Relaxed crystal structures

Er2Fe14Co3 (P63/mmc), relaxed in r2SCAN:
{"group": "P6_3/mmc", "cell": {"a": 8.475, "c": 8.2}, "sites": [["Er", "2b", 0, 0, 0.25], ["Er", "2d", "1/3", "2/3", 0.75], ["Fe", "4f", "1/3", "2/3", 0.107], ["Co", "6g", 0.5, 0, 0], ["Fe", "12j", 0.3297, 0.9584, 0.25], ["Fe", "12k", 0.1666, 0.3332, 0.9854]]}

Er2Mn2Fe15 (P63/mmc), relaxed in r2SCAN:
{"group": "P6_3/mmc", "cell": {"a": 8.588, "c": 8.239}, "sites": [["Er", "2b", 0, 0, 0.25], ["Er", "2d", "1/3", "2/3", 0.75], ["Mn", "4f", "1/3", "2/3", 0.098], ["Fe", "6g", 0.5, 0, 0], ["Fe", "12j", 0.3285, 0.9626, 0.25], ["Fe", "12k", 0.1645, 0.329, 0.983]]}

Er2Mn2Fe15 (R-3m), relaxed in r2SCAN:
{"group": "R-3m", "cell": {"a": 8.598, "c": 12.285}, "sites": [["Er", "6c", 0, 0, 0.3448], ["Mn", "6c", 0, 0, 0.1037], ["Fe", "9d", 0.5, 0, 0.5], ["Fe", "18f", 0.3005, 0, 0], ["Fe", "18h", 0.4986, 0.5014, 0.1568]]}

Er2Fe17H (R-3m), relaxed in r2SCAN:
{"group": "R-3m", "cell": {"a": 8.469, "c": 12.524}, "sites": [["Er", "6c", 0, 0, 0.3296], ["Fe", "6c", 0, 0, 0.0948], ["Fe", "9d", 0.5, 0, 0.5], ["Fe", "18f", 0.2946, 0, 0], ["Fe", "18h", 0.4992, 0.5008, 0.1563], ["H", "3b", 0, 0, 0.5]]}

Er2Fe15Co2 (R-3m), relaxed in r2SCAN:
{"group": "R-3m", "cell": {"a": 8.46, "c": 12.411}, "sites": [["Er", "6c", 0, 0, 0.3378], ["Co", "6c", 0, 0, 0.0931], ["Fe", "9d", 0.5, 0, 0.5], ["Fe", "18f", 0.2972, 0, 0], ["Fe", "18h", 0.501, 0.499, 0.1569]]}

ErFe4Ge2 (P42/mnm), relaxed in r2SCAN:
{"group": "P4_2/mnm", "cell": {"a": 7.743, "c": 3.506}, "sites": [["Er", "2a", 0, 0, 0], ["Fe", "8i", 0.1533, 0.5764, 0], ["Ge", "4f", 0.2845, 0.2845, 0]]}

ErFe4Ge2 (P42/mnm), no spin, relaxed in r2SCAN:
{"group": "P4_2/mnm", "cell": {"a": 7.135, "c": 3.7}, "sites": [["Er", "2a", 0, 0, 0], ["Fe", "8i", 0.1416, 0.58, 0], ["Ge", "4f", 0.2817, 0.2817, 0]]}

Er2Fe14Co3 (R-3m), relaxed in r2SCAN:
{"group": "R-3m", "cell": {"a": 8.495, "c": 12.254}, "sites": [["Er", "6c", 0, 0, 0.3456], ["Fe", "6c", 0, 0, 0.0966], ["Co", "9d", 0.5, 0, 0.5], ["Fe", "18f", 0.2934, 0, 0], ["Fe", "18h", 0.5007, 0.4993, 0.1565]]}
